Relaxed structures: P6/mmm TaB2(0001) on P63/mmc MoTe2(0001)

4 cells of TaB2(0001) on 3 of MoTe2(0001), with [2-1-10] along [1-100]; the film is strained by −0.4% and −0.4% in the plane and +0.5% along its normal. The learned potential PET-MAD placed the film on the substrate, for up to three pairs of terminations. DFT then relaxed up to 6 Å on each side of the interface, with the rest of the substrate held and the rest of the film rigid, and the same atoms of each slab alone.

The interface (32 B, 12 Mo, 16 Ta and 24 Te atoms), relaxed in r2SCAN+rVV10:
84
Lattice="0 6.1415 0 -5.3187 -3.0708 0 0 0 51.84" pbc="T T F"
Te -3.551 -2.047 6.557
Te -1.778 1.024 6.557
Te -0.005 4.094 6.557
Mo -1.78 -1.023 8.347
Mo -3.553 2.048 8.347
Mo -0.007 2.048 8.347
Te -3.552 -2.047 10.141
Te -1.779 1.024 10.141
Te -0.006 4.094 10.141
Te -1.773 -1.024 13.619
Te -3.546 2.047 13.619
Te 0 2.047 13.619
Mo -3.546 -2.047 15.414
Mo -1.773 1.024 15.414
Mo 0 4.094 15.414
Te -1.773 -1.024 17.209
Te -3.546 2.047 17.209
Te 0 2.047 17.209
Te -3.546 -2.047 20.738
Te -1.773 1.024 20.738
Te 0 4.094 20.738
Mo -1.773 -1.024 22.534
Mo -3.546 2.047 22.534
Mo 0 2.047 22.534
Te -3.546 -2.047 24.329
Te -1.773 1.024 24.329
Te 0 4.094 24.329
Te -3.535 2.045 27.699
Te -1.767 5.107 27.699
Te -5.307 -1.032 27.959
Mo -1.984 0.889 29.575
Mo -5.31 1.271 29.576
Mo -3.315 3.959 29.588
Te -5.314 -1.029 31.076
Te -3.539 2.029 31.554
Te -1.757 5.119 31.554
Ta -5.316 -1.029 33.902
Ta -2.666 0.504 33.889
Ta -2.656 3.577 33.902
Ta 0 5.122 33.889
B -3.547 -1.028 35.432
B -4.431 0.509 35.433
B -0.887 0.506 35.433
B -3.546 2.042 35.442
B -1.77 2.043 35.43
B -4.432 3.58 35.432
B -0.885 3.576 35.43
B -1.772 5.114 35.442
Ta -5.316 -1.029 37.092
Ta -2.661 0.506 37.098
Ta -2.655 3.576 37.107
Ta 0.001 5.116 37.099
B -3.545 -1.028 38.751
B -4.431 0.507 38.751
B -0.886 0.507 38.751
B -3.545 2.043 38.751
B -1.772 2.043 38.751
B -4.431 3.578 38.751
B -0.886 3.578 38.751
B -1.772 5.113 38.751
Ta -5.318 -1.028 40.413
Ta -2.659 0.507 40.413
Ta -5.318 2.043 40.413
Ta -2.659 3.578 40.413
B -3.546 -1.028 42.059
B -4.432 0.507 42.059
B -0.886 0.507 42.059
B -3.546 2.042 42.059
B -1.773 2.042 42.059
B -4.432 3.578 42.059
B -0.886 3.578 42.059
B -1.773 5.113 42.059
Ta -5.318 -1.031 43.7
Ta -2.659 0.504 43.7
Ta -5.318 2.04 43.7
Ta -2.659 3.575 43.7
B -3.544 -1.03 45.336
B -4.43 0.504 45.335
B -0.884 0.506 45.336
B -3.544 2.041 45.336
B -1.771 2.039 45.335
B -4.43 3.575 45.335
B -0.884 3.576 45.336
B -1.771 5.11 45.335

The strained slab of P6/mmm TaB2(0001) alone (32 B and 16 Ta atoms), relaxed in r2SCAN+rVV10:
48
Lattice="0 6.1415 0 -5.3187 -3.0708 0 0 0 25.6" pbc="T T F"
Ta -5.313 -1.031 7.111
Ta -2.653 0.505 7.111
Ta -5.313 2.04 7.111
Ta -2.653 3.575 7.111
B -3.54 -1.032 8.621
B -4.426 0.505 8.621
B -0.881 0.504 8.621
B -3.54 2.039 8.621
B -1.766 2.04 8.621
B -4.426 3.576 8.621
B -0.881 3.575 8.621
B -1.766 5.111 8.621
Ta -5.312 -1.031 10.286
Ta -2.653 0.504 10.286
Ta -5.312 2.04 10.286
Ta -2.653 3.575 10.286
B -3.54 -1.031 11.948
B -4.426 0.504 11.948
B -0.88 0.504 11.948
B -3.54 2.04 11.948
B -1.767 2.04 11.948
B -4.426 3.575 11.948
B -0.88 3.575 11.948
B -1.767 5.111 11.948
Ta -5.312 -1.031 13.611
Ta -2.653 0.504 13.611
Ta -5.312 2.04 13.611
Ta -2.653 3.575 13.611
B -3.54 -1.031 15.257
B -4.427 0.504 15.257
B -0.881 0.504 15.257
B -3.54 2.039 15.257
B -1.768 2.039 15.257
B -4.427 3.575 15.257
B -0.881 3.575 15.257
B -1.768 5.11 15.257
Ta -5.313 -1.034 16.898
Ta -2.653 0.501 16.898
Ta -5.313 2.037 16.898
Ta -2.653 3.572 16.898
B -3.538 -1.033 18.533
B -4.425 0.501 18.533
B -0.879 0.503 18.533
B -3.538 2.038 18.533
B -1.766 2.037 18.533
B -4.425 3.572 18.533
B -0.879 3.573 18.533
B -1.766 5.107 18.533

The interface (32 B, 12 Mo, 16 Ta and 24 Te atoms), relaxed in r2SCAN+rVV10:
84
Lattice="0 6.1415 0 -5.3187 -3.0708 0 0 0 53.76" pbc="T T F"
Te -3.551 -2.047 7.118
Te -1.778 1.024 7.118
Te -0.005 4.094 7.118
Mo -1.78 -1.023 8.908
Mo -3.553 2.048 8.908
Mo -0.007 2.048 8.908
Te -3.552 -2.047 10.702
Te -1.779 1.024 10.702
Te -0.006 4.094 10.702
Te -1.773 -1.024 14.179
Te -3.546 2.047 14.179
Te 0 2.047 14.179
Mo -3.546 -2.047 15.975
Mo -1.773 1.024 15.975
Mo 0 4.094 15.975
Te -1.773 -1.024 17.77
Te -3.546 2.047 17.77
Te 0 2.047 17.77
Te -3.546 -2.047 21.299
Te -1.773 1.024 21.299
Te 0 4.094 21.299
Mo -1.773 -1.024 23.095
Mo -3.546 2.047 23.095
Mo 0 2.047 23.095
Te -3.546 -2.047 24.89
Te -1.773 1.024 24.89
Te 0 4.094 24.89
Te -5.274 -0.994 28.363
Te -3.504 2.072 28.363
Te -1.725 5.142 28.363
Mo -3.501 -2.019 30.152
Mo -5.274 1.05 30.167
Mo -1.727 1.05 30.152
Te -5.273 -1.009 31.942
Te -1.737 -0.991 31.943
Te -3.49 2.081 31.94
B -3.429 -1.976 35.182
B -4.307 -0.439 35.184
B -0.764 -0.435 35.184
B -3.425 1.088 35.184
B -1.655 1.095 35.182
B -4.319 2.637 35.184
B -0.775 2.632 35.183
B -1.657 4.16 35.184
Ta -5.202 -1.967 36.831
Ta -2.534 -0.445 36.831
Ta -5.2 1.096 36.829
Ta -2.549 2.626 36.831
B -3.428 -1.976 38.453
B -4.313 -0.439 38.454
B -0.768 -0.441 38.453
B -3.428 1.093 38.454
B -1.654 1.096 38.454
B -4.315 2.632 38.454
B -0.769 2.631 38.453
B -1.654 4.166 38.453
Ta -5.201 -1.975 40.107
Ta -2.541 -0.44 40.107
Ta -5.201 1.095 40.107
Ta -2.541 2.631 40.107
B -3.428 -1.975 41.77
B -4.314 -0.44 41.77
B -0.768 -0.44 41.77
B -3.428 1.095 41.77
B -1.655 1.095 41.77
B -4.314 2.631 41.77
B -0.768 2.631 41.77
B -1.655 4.166 41.77
Ta -5.202 -1.978 43.432
Ta -2.542 -0.442 43.432
Ta -5.202 1.093 43.432
Ta -2.542 2.629 43.432
B -3.429 -1.977 45.096
B -4.317 -0.441 45.097
B -0.77 -0.442 45.096
B -3.429 1.094 45.096
B -1.657 1.095 45.097
B -4.317 2.63 45.097
B -0.77 2.629 45.096
B -1.657 4.165 45.097
Ta -5.201 -1.977 46.65
Ta -2.542 -0.441 46.65
Ta -5.201 1.094 46.65
Ta -2.542 2.629 46.65

The strained slab of P6/mmm TaB2(0001) alone (32 B and 16 Ta atoms), relaxed in r2SCAN+rVV10:
48
Lattice="0 6.1415 0 -5.3187 -3.0708 0 0 0 25.6" pbc="T T F"
B -3.428 -1.973 7.066
B -4.314 -0.438 7.066
B -0.768 -0.438 7.066
B -3.428 1.097 7.066
B -1.655 1.097 7.066
B -4.314 2.633 7.066
B -0.768 2.633 7.066
B -1.655 4.168 7.066
Ta -5.201 -1.973 8.723
Ta -2.541 -0.438 8.723
Ta -5.201 1.097 8.723
Ta -2.541 2.633 8.723
B -3.428 -1.974 10.337
B -4.314 -0.437 10.337
B -0.769 -0.439 10.337
B -3.428 1.097 10.337
B -1.654 1.098 10.337
B -4.314 2.634 10.337
B -0.769 2.632 10.337
B -1.654 4.169 10.337
Ta -5.201 -1.973 11.989
Ta -2.541 -0.438 11.989
Ta -5.201 1.097 11.989
Ta -2.541 2.633 11.989
B -3.428 -1.973 13.652
B -4.314 -0.438 13.652
B -0.768 -0.438 13.652
B -3.428 1.097 13.652
B -1.655 1.097 13.652
B -4.314 2.633 13.652
B -0.768 2.633 13.652
B -1.655 4.168 13.652
Ta -5.202 -1.976 15.315
Ta -2.542 -0.44 15.315
Ta -5.202 1.095 15.315
Ta -2.542 2.631 15.315
B -3.429 -1.975 16.978
B -4.317 -0.439 16.979
B -0.77 -0.44 16.978
B -3.429 1.096 16.978
B -1.658 1.097 16.979
B -4.317 2.632 16.979
B -0.77 2.631 16.978
B -1.658 4.167 16.979
Ta -5.201 -1.975 18.532
Ta -2.542 -0.439 18.532
Ta -5.201 1.096 18.532
Ta -2.542 2.631 18.532
